Relaxed surfaces of Rb2SnSrO4 (I-4)

Miller indices refer to the conventional cell with roughly a = 6.2 Å, c = 9.3 Å. A slab's termination, or an adsorbate's site, needn't be the most stable one. Unless it was free, the lattice is the bulk crystal's, which may come from another functional.

A (100) slab (12 O, 6 Rb, 3 Sn and 3 Sr atoms), relaxed in RPBE with the first 8 atoms held:
24
Lattice="6.3449 0 0 0 9.6067 0 0 0 24.9956" pbc="T T F"
O 4.128 8.504 11.122
O 1.797 1.103 11.543
Sn 3.172 0 12.498
Sr 0 2.402 12.498
Rb 3.172 4.803 12.498
Rb 0 7.205 12.498
O 4.548 1.103 13.453
O 2.217 8.504 13.873
O 5.898 6.236 8.478
O 0.216 2.718 8.671
Rb 3.341 2.62 9.139
Rb 0.307 0.07 9.187
Sn 0.281 4.583 9.343
Sr 3.911 6.582 9.617
O 2.159 5.049 9.865
O 5.417 4.488 10.983
O 0.928 4.488 14.012
O 4.186 5.049 15.131
Sr 2.434 6.582 15.379
Sn 6.064 4.583 15.653
Rb 6.038 0.07 15.809
Rb 3.004 2.62 15.856
O 6.129 2.718 16.325
O 0.447 6.236 16.518

A (100) slab with H added as an adsorbate (1 H, 12 O, 6 Rb, 3 Sn and 3 Sr atoms, net moment 0.7 μB), relaxed in RPBE with the first 15 atoms held:
25
Lattice="6.3449 0 0 0 9.6067 0 0 0 24.9956" pbc="T T F"
O 5.898 6.236 7.228
O 0.216 2.718 7.421
Rb 0.307 0.07 7.937
Rb 3.341 2.62 7.889
Sn 0.281 4.583 8.093
Sr 3.911 6.582 8.367
O 2.159 5.049 8.615
O 5.417 4.488 9.733
O 4.128 8.504 9.872
O 1.797 1.103 10.293
Sn 3.172 0 11.248
Sr 0 2.402 11.248
Rb 3.172 4.803 11.248
Rb 0 7.205 11.248
O 4.548 1.103 12.203
O 2.296 8.368 12.574
O 0.886 3.829 12.979
O 4.315 5.206 13.859
Sn 6.196 4.811 14.36
Rb 3.123 2.624 14.511
Sr 2.911 7.062 14.452
Rb 6.271 9.566 14.691
O 0.704 6.474 14.983
O 6.088 3.204 15.726
H 6.023 3.536 16.639

A (100) slab (12 O, 6 Rb, 3 Sn and 3 Sr atoms), relaxed in RPBE with the first 15 atoms held:
24
Lattice="6.3449 0 0 0 9.6067 0 0 0 24.9956" pbc="T T F"
O 5.898 6.236 7.228
O 0.216 2.718 7.421
Rb 0.307 0.07 7.937
Rb 3.341 2.62 7.889
Sn 0.281 4.583 8.093
Sr 3.911 6.582 8.367
O 2.159 5.049 8.615
O 5.417 4.488 9.733
O 4.128 8.504 9.872
O 1.797 1.103 10.293
Sn 3.172 0 11.248
Sr 0 2.402 11.248
Rb 3.172 4.803 11.248
Rb 0 7.205 11.248
O 4.548 1.103 12.203
O 2.25 8.405 12.565
O 0.84 3.566 13.125
O 4.9 5.923 13.675
Sr 3.066 7.182 14.351
Rb 6.141 1.079 14.5
Sn 6.29 4.731 14.499
O 1.424 5.858 15.262
O 5.577 3.43 15.822
Rb 2.882 3.61 16.098
